Relaxed structures: In0.125Ga0.875As/In0.625Al0.375P on InP(001)

Each layer is strained to the substrate's lattice, and an alloy is one quasirandom cell.

A superlattice of the two layers (Al7As24Ga20In21P24), relaxed in r2SCAN:
96
Lattice="8.3226 0 0 0 8.3226 0 0 0 33.2328" pbc="T T T"
Ga 0.034 4.185 0.749
In 0.034 8.306 0.711
Ga 4.128 4.183 0.787
Ga 4.122 8.303 0.775
As 6.25 4.259 2.063
As 6.159 8.226 2.119
As 2.157 0.001 2.239
As 2.074 4.165 2.179
In 6.233 2.095 3.525
Ga 6.23 6.23 3.527
Ga 2.094 2.095 3.563
Ga 2.093 6.231 3.56
As 4.168 6.231 4.917
As 8.317 6.244 4.898
As 0.086 2.078 4.972
As 4.079 2.087 4.991
Ga 0.015 4.175 6.285
Ga 4.149 4.174 6.287
Ga 0.014 8.308 6.29
Ga 4.149 8.307 6.293
As 6.244 0.001 7.637
As 2.092 4.173 7.637
As 6.233 4.159 7.615
As 2.08 8.31 7.658
Ga 2.093 2.093 8.99
Ga 6.231 2.093 8.986
Ga 2.092 6.229 8.986
Ga 6.23 6.228 8.979
As -0.001 2.159 10.312
As 0.009 6.164 10.287
As 4.15 6.243 10.345
As 4.163 2.075 10.37
Ga 0.016 4.177 11.71
Ga 4.151 4.175 11.707
Ga 4.149 8.304 11.725
In 0.018 8.309 11.773
As 6.241 4.244 13.026
As 2.088 4.16 13.093
As 2.202 0.003 13.217
As 6.126 8.23 13.152
Ga 2.13 2.117 14.519
In 6.204 2.115 14.539
Ga 2.122 6.206 14.506
Ga 6.199 6.199 14.511
As 0.004 6.241 15.792
As 0.111 2.075 15.89
As 4.155 6.122 15.921
As 4.058 2.191 16.02
In 0.031 4.186 17.4
Al 4.132 4.181 17.429
In 0.032 8.293 17.411
In 4.133 8.294 17.406
P 6.136 4.165 18.709
P 2.19 4.189 18.794
P 6.243 8.319 18.824
P 2.084 8.302 18.907
In 6.207 2.117 20.227
In 6.206 6.206 20.236
In 2.121 2.118 20.29
In 2.121 6.21 20.338
P 8.297 2.196 21.67
P 8.289 6.13 21.689
P 4.193 2.082 21.789
P 4.203 6.242 21.809
Al 4.203 0.004 23.023
In 8.267 0.006 23.01
Al 4.202 4.158 23.013
Al 8.279 4.159 23.002
P 2.079 4.161 24.139
P 2.185 0.001 24.252
P 6.24 4.16 24.329
P 6.123 0.003 24.443
In 2.117 2.117 25.642
Al 6.21 2.113 25.643
In 2.117 6.207 25.642
Al 6.21 6.211 25.645
P 8.217 2.079 26.917
P 8.218 6.246 26.923
P 4.273 2.191 27.031
P 4.272 6.134 27.037
In 4.209 0.005 28.388
In 8.274 0.005 28.387
Al 4.205 4.159 28.373
In 8.272 4.158 28.377
P 2.192 4.149 29.65
P 2.081 0.014 29.783
P 6.12 4.159 29.769
P 6.241 0.004 29.904
In 2.124 2.127 31.213
In 2.122 6.199 31.161
In 6.199 2.127 31.292
In 6.197 6.199 31.282
P 0.04 6.12 32.611
P 0.021 2.207 32.657
P 4.112 6.237 32.744
P 4.138 2.087 32.79
